Relaxed structures: Amm2 BaTiO3(100) on P63/mmc MnTe(10-12)

5 cells of BaTiO3(100) on 2 of MnTe(10-12), with [011] along [1-210]; the film is strained by +2.5% and −3.4% in the plane and +0.7% along its normal. The learned potential PET-MAD placed the film on the substrate, for up to three pairs of terminations. DFT then relaxed up to 6 Å on each side of the interface, with the rest of the substrate held and the rest of the film rigid, and the same atoms of each slab alone.

The interface (25 Ba, 40 Mn, 75 O, 40 Te and 25 Ti atoms), relaxed in r2SCAN+rVV10:
205
Lattice="4.1127 0 0 0 19.383 0 0 0 57.6" pbc="T T F"
Te 2.058 2.885 7.217
Te 2.058 12.577 7.217
Mn 0.001 1.053 7.857
Mn 0.001 10.745 7.857
Mn 2.054 5.636 8.023
Te 2.057 8.469 7.981
Mn 2.054 15.327 8.023
Te 2.057 18.16 7.981
Te 0.001 5.329 9.905
Te 0.001 15.02 9.905
Mn 2.057 3.224 10.161
Mn 0.002 8.206 10.187
Mn 2.057 12.915 10.161
Mn 0.002 17.897 10.187
Te 0.002 1.311 10.724
Te 0.002 11.002 10.724
Te 2.056 7.89 12.41
Te 2.056 17.582 12.41
Mn 2.056 1.058 12.812
Mn 0 5.904 12.812
Mn 2.056 10.749 12.812
Mn 0 15.595 12.812
Te 2.056 3.917 13.215
Te 2.056 13.609 13.215
Te 0 0.817 14.825
Te 0 10.508 14.825
Mn 0 3.676 15.227
Mn 2.056 8.522 15.227
Mn 0 13.367 15.227
Mn 2.056 18.213 15.227
Te 0 6.535 15.63
Te 0 16.227 15.63
Te 2.056 3.435 17.24
Te 2.056 13.126 17.24
Mn 0 1.448 17.642
Mn 2.056 6.294 17.642
Mn 0 11.139 17.642
Mn 2.056 15.985 17.642
Te 2.056 9.153 18.045
Te 2.056 18.844 18.045
Te 0 6.052 19.655
Te 0 15.744 19.655
Mn 2.056 4.066 20.057
Mn 0 8.912 20.057
Mn 2.056 13.757 20.057
Mn 0 18.603 20.057
Te 0 2.079 20.46
Te 0 11.771 20.46
Te 2.056 8.67 22.07
Te 2.056 18.362 22.07
Mn 2.056 1.838 22.472
Mn 0 6.684 22.472
Mn 2.056 11.529 22.472
Mn 0 16.375 22.472
Te 2.056 4.697 22.875
Te 2.056 14.389 22.875
Te 0 1.597 24.485
Te 0 11.288 24.485
Mn 0 4.456 24.887
Mn 2.056 9.302 24.887
Mn 0 14.147 24.887
Mn 2.056 18.993 24.887
Te 4.089 7.347 25.314
Te 0.011 17.052 25.42
Te 2.09 4.225 26.806
Te 2.05 13.894 26.918
Mn 0.046 2.034 27.3
Mn 1.982 7.025 27.316
Mn 4.031 11.775 27.297
Mn 2.082 16.764 27.58
Te 1.954 9.897 27.882
Te 2.131 0.2 28.15
Te 3.899 6.996 29.501
Te 4.109 16.39 29.662
Te 0.427 3.203 29.802
Mn 2.008 14.348 29.887
Te 4.106 12.364 30.016
Mn 2.464 4.917 30.681
Mn 1.874 0.78 30.941
Mn 1.906 8.711 30.883
O 0.048 0.752 32.092
O 0.046 8.622 32.225
O 2.09 14.378 32.204
O 1.936 6.623 32.293
O 2.097 10.362 32.302
Ti 3.896 14.347 32.336
O 2.101 18.373 32.284
O 2.129 2.556 32.419
Ti 3.946 2.664 32.444
O 3.915 4.737 32.412
Ti 0.07 6.645 32.468
Ti 3.921 10.613 32.51
Ti 3.92 18.113 32.483
O 4.056 16.302 32.666
O 4.038 12.437 32.822
O 0.004 2.706 34.383
Ba 1.985 4.664 34.402
O 4.068 6.683 34.351
Ba 1.978 8.576 34.444
O 4.064 10.394 34.428
Ba 1.938 12.467 34.448
Ba 1.937 16.269 34.402
O 4.053 18.339 34.358
Ba 1.952 0.769 34.461
O 4.042 14.397 34.472
O 4.108 0.807 36.427
O 2.102 2.746 36.414
Ti 3.941 2.735 36.448
O 0.001 4.684 36.381
O 2.095 6.603 36.406
O 4.109 8.537 36.443
O 2.085 10.479 36.427
O 4.09 12.416 36.428
O 2.075 14.378 36.43
Ti 3.92 14.37 36.404
O 4.099 16.342 36.423
O 2.087 18.246 36.422
Ti 3.935 6.622 36.474
Ti 3.926 10.498 36.461
Ti 3.922 18.233 36.48
Ba 1.939 0.789 38.423
O 4.064 2.752 38.424
Ba 1.939 4.665 38.423
O 4.064 6.629 38.424
Ba 1.939 8.542 38.423
O 4.064 10.505 38.424
Ba 1.939 12.419 38.423
O 4.064 14.382 38.424
Ba 1.939 16.295 38.423
O 4.064 18.258 38.424
O 4.096 0.825 40.423
O 2.079 2.744 40.424
Ti 3.923 2.703 40.422
O 4.096 4.701 40.423
O 2.079 6.621 40.424
Ti 3.923 6.58 40.422
O 4.096 8.578 40.423
O 2.079 10.498 40.424
Ti 3.923 10.456 40.422
O 4.096 12.454 40.423
Ti 3.923 14.333 40.422
O 2.079 14.374 40.424
O 4.096 16.331 40.423
Ti 3.923 18.209 40.422
O 2.079 18.251 40.424
Ba 1.939 0.789 42.424
O 4.064 2.752 42.425
Ba 1.939 4.665 42.424
O 4.064 6.629 42.425
Ba 1.939 8.542 42.424
O 4.064 10.505 42.425
Ba 1.939 12.419 42.424
O 4.064 14.382 42.425
Ba 1.939 16.295 42.424
O 4.064 18.258 42.425
O 4.096 0.825 44.424
O 2.079 2.744 44.425
Ti 3.923 2.703 44.423
O 4.096 4.701 44.424
O 2.079 6.621 44.425
Ti 3.923 6.58 44.423
O 4.096 8.578 44.424
O 2.079 10.498 44.425
Ti 3.923 10.456 44.423
O 4.096 12.454 44.424
Ti 3.923 14.333 44.423
O 2.079 14.374 44.425
O 4.096 16.331 44.424
Ti 3.923 18.209 44.423
O 2.079 18.251 44.425
Ba 1.936 0.796 46.396
O 4.063 2.747 46.404
Ba 1.936 4.672 46.396
O 4.063 6.624 46.404
Ba 1.936 8.549 46.396
O 4.063 10.501 46.404
Ba 1.936 12.425 46.396
O 4.063 14.377 46.404
Ba 1.936 16.302 46.396
O 4.063 18.254 46.404
O 4.088 0.806 48.428
O 4.088 4.682 48.428
O 4.088 8.559 48.428
O 4.088 12.435 48.428
O 4.088 16.312 48.428
O 2.059 2.743 48.46
Ti 3.934 2.74 48.459
O 2.059 6.62 48.46
Ti 3.934 6.617 48.459
O 2.059 10.496 48.46
Ti 3.934 10.493 48.459
O 2.059 14.373 48.46
Ti 3.934 14.37 48.459
O 2.059 18.25 48.46
Ti 3.934 18.247 48.459
Ba 1.924 0.801 50.325
Ba 1.924 4.678 50.325
Ba 1.924 8.555 50.325
Ba 1.924 12.431 50.325
Ba 1.924 16.308 50.325
O 4.073 2.744 50.359
O 4.073 6.621 50.359
O 4.073 10.497 50.359
O 4.073 14.374 50.359
O 4.073 18.25 50.359

The strained slab of Amm2 BaTiO3(100) alone (25 Ba, 75 O and 25 Ti atoms), relaxed in r2SCAN+rVV10:
125
Lattice="4.1127 0 0 0 19.383 0 0 0 32" pbc="T T F"
O 0.034 0.802 7.024
O 0.034 4.679 7.024
O 0.034 8.555 7.024
O 0.034 12.432 7.024
O 0.034 16.309 7.024
O 2.155 2.74 7.098
O 2.155 6.616 7.098
O 2.155 10.493 7.098
O 2.155 14.37 7.098
O 2.155 18.246 7.098
Ti 3.919 2.739 7.179
Ti 3.919 6.616 7.179
Ti 3.919 10.492 7.179
Ti 3.919 14.369 7.179
Ti 3.919 18.245 7.179
Ba 1.94 0.801 8.98
Ba 1.94 4.677 8.98
Ba 1.94 8.554 8.98
Ba 1.94 12.431 8.98
Ba 1.94 16.307 8.98
O 4.071 2.74 9.06
O 4.071 6.617 9.06
O 4.071 10.494 9.06
O 4.071 14.37 9.06
O 4.071 18.247 9.06
O 4.105 0.802 11.06
O 2.094 2.738 11.063
Ti 3.91 2.736 11.077
O 4.105 4.679 11.06
O 2.094 6.614 11.063
Ti 3.91 6.612 11.077
O 4.105 8.556 11.06
O 2.094 10.491 11.063
Ti 3.91 10.489 11.077
O 4.105 12.432 11.06
O 2.094 14.367 11.063
Ti 3.91 14.366 11.077
O 4.105 16.309 11.06
O 2.094 18.244 11.063
Ti 3.91 18.242 11.077
Ba 1.934 0.788 13.053
O 4.058 2.751 13.053
Ba 1.934 4.664 13.053
O 4.058 6.627 13.053
Ba 1.934 8.541 13.053
O 4.058 10.504 13.053
Ba 1.934 12.417 13.053
O 4.058 14.381 13.053
Ba 1.934 16.294 13.053
O 4.058 18.257 13.053
O 4.091 0.823 15.053
O 2.074 2.743 15.053
Ti 3.918 2.702 15.052
O 4.091 4.7 15.053
O 2.074 6.62 15.053
Ti 3.918 6.578 15.052
O 4.091 8.576 15.053
O 2.074 10.496 15.053
Ti 3.918 10.455 15.052
O 4.091 12.453 15.053
Ti 3.918 14.332 15.052
O 2.074 14.373 15.053
O 4.091 16.33 15.053
O 2.074 18.25 15.053
Ti 3.918 18.208 15.052
Ba 1.934 0.788 17.054
O 4.058 2.751 17.054
Ba 1.934 4.664 17.054
O 4.058 6.627 17.054
Ba 1.934 8.541 17.054
O 4.058 10.504 17.054
Ba 1.934 12.417 17.054
O 4.058 14.381 17.054
Ba 1.934 16.294 17.054
O 4.058 18.257 17.054
O 4.091 0.823 19.054
O 2.074 2.743 19.054
Ti 3.918 2.702 19.053
O 4.091 4.7 19.054
O 2.074 6.62 19.054
Ti 3.918 6.578 19.053
O 4.091 8.576 19.054
O 2.074 10.496 19.054
Ti 3.918 10.455 19.053
O 4.091 12.453 19.054
Ti 3.918 14.332 19.053
O 2.074 14.373 19.054
O 4.091 16.33 19.054
O 2.074 18.25 19.054
Ti 3.918 18.208 19.053
Ba 1.931 0.794 21.026
O 4.058 2.746 21.034
Ba 1.931 4.671 21.026
O 4.058 6.623 21.034
Ba 1.931 8.548 21.026
O 4.058 10.499 21.034
Ba 1.931 12.424 21.026
O 4.058 14.376 21.034
Ba 1.931 16.301 21.026
O 4.058 18.253 21.034
O 4.083 0.804 23.058
O 2.054 2.742 23.09
Ti 3.928 2.739 23.088
O 4.083 4.681 23.058
O 2.054 6.619 23.09
Ti 3.928 6.616 23.088
O 4.083 8.558 23.058
O 2.054 10.495 23.09
Ti 3.928 10.492 23.088
O 4.083 12.434 23.058
O 2.054 14.372 23.09
Ti 3.928 14.369 23.088
O 4.083 16.311 23.058
O 2.054 18.248 23.09
Ti 3.928 18.245 23.088
Ba 1.919 0.8 24.954
O 4.068 2.743 24.989
Ba 1.919 4.677 24.954
O 4.068 6.619 24.989
Ba 1.919 8.553 24.954
O 4.068 10.496 24.989
Ba 1.919 12.43 24.954
O 4.068 14.373 24.989
Ba 1.919 16.307 24.954
O 4.068 18.249 24.989

The interface (25 Ba, 40 Mn, 75 O, 40 Te and 25 Ti atoms), relaxed in r2SCAN+rVV10:
205
Lattice="4.1127 0 0 0 19.383 0 0 0 57.6" pbc="T T F"
Te 2.058 2.885 6.528
Te 2.058 12.577 6.528
Mn 0.001 1.053 7.168
Mn 0.001 10.745 7.168
Mn 2.054 5.636 7.334
Te 2.057 8.469 7.292
Mn 2.054 15.327 7.334
Te 2.057 18.16 7.292
Te 0.001 5.329 9.216
Te 0.001 15.02 9.216
Mn 2.057 3.224 9.472
Mn 0.002 8.206 9.498
Mn 2.057 12.915 9.472
Mn 0.002 17.897 9.498
Te 0.002 1.311 10.035
Te 0.002 11.002 10.035
Te 2.056 7.89 11.721
Te 2.056 17.582 11.721
Mn 2.056 1.058 12.123
Mn 0 5.904 12.123
Mn 2.056 10.749 12.123
Mn 0 15.595 12.123
Te 2.056 3.917 12.526
Te 2.056 13.609 12.526
Te 0 0.817 14.136
Te 0 10.508 14.136
Mn 0 3.676 14.539
Mn 2.056 8.522 14.539
Mn 0 13.367 14.539
Mn 2.056 18.213 14.539
Te 0 6.535 14.941
Te 0 16.227 14.941
Te 2.056 3.435 16.551
Te 2.056 13.126 16.551
Mn 0 1.448 16.953
Mn 2.056 6.294 16.953
Mn 0 11.139 16.953
Mn 2.056 15.985 16.953
Te 2.056 9.153 17.356
Te 2.056 18.844 17.356
Te 0 6.052 18.966
Te 0 15.744 18.966
Mn 2.056 4.066 19.369
Mn 0 8.912 19.369
Mn 2.056 13.757 19.369
Mn 0 18.603 19.369
Te 0 2.079 19.771
Te 0 11.771 19.771
Te 2.056 8.67 21.381
Te 2.056 18.362 21.381
Mn 2.056 1.838 21.784
Mn 0 6.684 21.784
Mn 2.056 11.529 21.784
Mn 0 16.375 21.784
Te 2.056 4.697 22.186
Te 2.056 14.389 22.186
Te 0 1.597 23.796
Te 0 11.288 23.796
Mn 0 4.456 24.199
Mn 2.056 9.302 24.199
Mn 0 14.147 24.199
Mn 2.056 18.993 24.199
Te 0.001 7.302 24.705
Te 0.002 16.983 24.709
Te 2.058 4.197 26.235
Te 2.063 13.879 26.254
Mn 0.002 2.265 26.711
Mn 0.008 11.964 26.79
Mn 2.059 6.976 26.852
Mn 2.06 16.663 26.883
Te 2.058 0.165 27.027
Te 2.062 9.871 27.048
Mn 0.001 19.303 28.83
Mn 0.005 9.611 28.852
Te 0.007 6.761 29.006
Te 0.012 16.452 29.04
Mn 2.062 4.553 29.075
Mn 2.073 14.228 29.056
Te 0.003 2.645 29.512
Te 0.013 12.329 29.629
O 2.195 0.589 33.08
Ba 0.056 2.545 33.114
O 2.191 4.505 33.062
Ba 0.048 6.437 33.068
O 2.195 8.387 33.07
Ba 0.051 10.327 33.104
O 2.192 12.254 33.103
Ba 0.05 14.178 33.097
O 2.192 16.109 33.084
Ba 0.049 18.038 33.087
O 0.187 0.602 34.987
Ti 2.06 0.603 34.971
O 2.212 2.554 35.006
O 0.187 4.499 34.979
Ti 2.058 4.496 34.965
O 2.219 6.434 35.004
O 0.187 8.368 34.978
Ti 2.058 8.369 34.965
O 2.216 10.308 35.023
O 0.184 12.245 34.998
Ti 2.06 12.246 34.987
O 2.216 14.184 35.032
O 0.185 16.12 34.988
Ti 2.059 16.114 34.979
O 2.219 18.053 35.019
O 2.189 0.621 37.04
Ba 0.064 2.545 37.031
O 2.187 4.499 37.033
Ba 0.064 6.424 37.03
O 2.187 8.372 37.039
Ba 0.064 10.295 37.038
O 2.19 12.25 37.049
Ba 0.064 14.176 37.041
O 2.188 16.128 37.044
Ba 0.065 18.051 37.037
O 0.205 0.617 39.015
Ti 2.049 0.575 39.013
O 2.222 2.574 39.015
O 0.205 4.494 39.015
Ti 2.049 4.452 39.013
O 2.222 6.45 39.015
Ti 2.049 8.329 39.013
O 0.205 8.37 39.015
O 2.222 10.327 39.015
O 0.205 12.247 39.015
Ti 2.049 12.205 39.013
O 2.222 14.203 39.015
O 0.205 16.123 39.015
Ti 2.049 16.082 39.013
O 2.222 18.08 39.015
O 2.19 0.624 41.016
Ba 0.065 2.538 41.015
O 2.19 4.501 41.016
Ba 0.065 6.414 41.015
O 2.19 8.378 41.016
Ba 0.065 10.291 41.015
O 2.19 12.254 41.016
Ba 0.065 14.168 41.015
O 2.19 16.131 41.016
Ba 0.065 18.044 41.015
O 0.205 0.617 43.016
Ti 2.049 0.575 43.014
O 2.222 2.574 43.016
O 0.205 4.494 43.016
Ti 2.049 4.452 43.014
O 2.222 6.45 43.016
Ti 2.049 8.329 43.014
O 0.205 8.37 43.016
O 2.222 10.327 43.016
O 0.205 12.247 43.016
Ti 2.049 12.205 43.014
O 2.222 14.203 43.016
O 0.205 16.123 43.016
Ti 2.049 16.082 43.014
O 2.222 18.08 43.016
O 2.19 0.624 45.017
Ba 0.065 2.538 45.016
O 2.19 4.501 45.017
Ba 0.065 6.414 45.016
O 2.19 8.378 45.017
Ba 0.065 10.291 45.016
O 2.19 12.254 45.017
Ba 0.065 14.168 45.016
O 2.19 16.131 45.017
Ba 0.065 18.044 45.016
O 0.227 0.616 47.011
Ti 2.044 0.587 46.998
O 2.236 2.562 47.014
O 0.227 4.493 47.011
Ti 2.044 4.463 46.998
O 2.236 6.439 47.014
Ti 2.044 8.34 46.998
O 0.227 8.37 47.011
O 2.236 10.316 47.014
O 0.227 12.246 47.011
Ti 2.044 12.217 46.998
O 2.236 14.192 47.014
O 0.227 16.123 47.011
Ti 2.044 16.093 46.998
O 2.236 18.069 47.014
O 2.206 0.621 48.998
O 2.206 4.498 48.998
O 2.206 8.374 48.998
O 2.206 12.251 48.998
O 2.206 16.127 48.998
Ba 0.072 2.544 49.065
Ba 0.072 6.421 49.065
Ba 0.072 10.297 49.065
Ba 0.072 14.174 49.065
Ba 0.072 18.051 49.065
Ti 2.037 0.582 50.892
Ti 2.037 4.458 50.892
Ti 2.037 8.335 50.892
Ti 2.037 12.212 50.892
Ti 2.037 16.088 50.892
O 0.275 0.628 50.966
O 0.275 4.505 50.966
O 0.275 8.381 50.966
O 0.275 12.258 50.966
O 0.275 16.135 50.966
O 2.291 2.584 51.054
O 2.291 6.461 51.054
O 2.291 10.337 51.054
O 2.291 14.214 51.054
O 2.291 18.09 51.054

The strained slab of Amm2 BaTiO3(100) alone (25 Ba, 75 O and 25 Ti atoms), relaxed in r2SCAN+rVV10:
125
Lattice="4.1127 0 0 0 19.383 0 0 0 32" pbc="T T F"
O 2.2 0.615 7.009
Ba 0.056 2.551 7.046
O 2.2 4.492 7.009
Ba 0.056 6.427 7.046
O 2.2 8.368 7.009
Ba 0.056 10.304 7.046
O 2.2 12.245 7.009
Ba 0.056 14.18 7.046
O 2.2 16.122 7.009
Ba 0.056 18.057 7.046
O 0.189 0.613 8.916
Ti 2.064 0.611 8.912
O 2.22 2.553 8.943
O 0.189 4.489 8.916
Ti 2.064 4.488 8.912
O 2.22 6.429 8.943
O 0.189 8.366 8.916
Ti 2.064 8.364 8.912
O 2.22 10.306 8.943
O 0.189 12.242 8.916
Ti 2.064 12.241 8.912
O 2.22 14.183 8.943
O 0.189 16.119 8.916
Ti 2.064 16.117 8.912
O 2.22 18.059 8.943
O 2.192 0.62 10.96
Ba 0.067 2.544 10.975
O 2.192 4.496 10.96
Ba 0.067 6.42 10.975
O 2.192 8.373 10.96
Ba 0.067 10.297 10.975
O 2.192 12.25 10.96
Ba 0.067 14.174 10.975
O 2.192 16.126 10.96
Ba 0.067 18.05 10.975
O 0.209 0.616 12.948
Ti 2.053 0.575 12.946
O 2.226 2.573 12.948
O 0.209 4.493 12.948
Ti 2.053 4.451 12.946
O 2.226 6.449 12.948
Ti 2.053 8.328 12.946
O 0.209 8.369 12.948
O 2.226 10.326 12.948
O 0.209 12.246 12.948
Ti 2.053 12.204 12.946
O 2.226 14.203 12.948
O 0.209 16.123 12.948
Ti 2.053 16.081 12.946
O 2.226 18.079 12.948
O 2.193 0.624 14.949
Ba 0.069 2.537 14.948
O 2.193 4.5 14.949
Ba 0.069 6.414 14.948
O 2.193 8.377 14.949
Ba 0.069 10.29 14.948
O 2.193 12.254 14.949
Ba 0.069 14.167 14.948
O 2.193 16.13 14.949
Ba 0.069 18.044 14.948
O 0.209 0.616 16.949
Ti 2.053 0.575 16.947
O 2.226 2.573 16.948
O 0.209 4.493 16.949
Ti 2.053 4.451 16.947
O 2.226 6.449 16.948
Ti 2.053 8.328 16.947
O 0.209 8.369 16.949
O 2.226 10.326 16.948
O 0.209 12.246 16.949
Ti 2.053 12.204 16.947
O 2.226 14.203 16.948
O 0.209 16.123 16.949
Ti 2.053 16.081 16.947
O 2.226 18.079 16.948
O 2.193 0.624 18.95
Ba 0.069 2.537 18.949
O 2.193 4.5 18.95
Ba 0.069 6.414 18.949
O 2.193 8.377 18.95
Ba 0.069 10.29 18.949
O 2.193 12.254 18.95
Ba 0.069 14.167 18.949
O 2.193 16.13 18.95
Ba 0.069 18.044 18.949
O 0.231 0.616 20.944
Ti 2.047 0.586 20.931
O 2.24 2.562 20.947
O 0.231 4.492 20.944
Ti 2.047 4.463 20.931
O 2.24 6.438 20.947
Ti 2.047 8.339 20.931
O 0.231 8.369 20.944
O 2.24 10.315 20.947
O 0.231 12.245 20.944
Ti 2.047 12.216 20.931
O 2.24 14.191 20.947
O 0.231 16.122 20.944
Ti 2.047 16.093 20.931
O 2.24 18.068 20.947
O 2.21 0.62 22.931
O 2.21 4.497 22.931
O 2.21 8.373 22.931
O 2.21 12.25 22.931
O 2.21 16.127 22.931
Ba 0.075 2.543 22.997
Ba 0.075 6.42 22.997
Ba 0.075 10.297 22.997
Ba 0.075 14.173 22.997
Ba 0.075 18.05 22.997
Ti 2.04 0.581 24.825
Ti 2.04 4.458 24.825
Ti 2.04 8.334 24.825
Ti 2.04 12.211 24.825
Ti 2.04 16.088 24.825
O 0.278 0.627 24.899
O 0.278 4.504 24.899
O 0.278 8.381 24.899
O 0.278 12.257 24.899
O 0.278 16.134 24.899
O 2.294 2.583 24.986
O 2.294 6.46 24.986
O 2.294 10.337 24.986
O 2.294 14.213 24.986
O 2.294 18.09 24.986
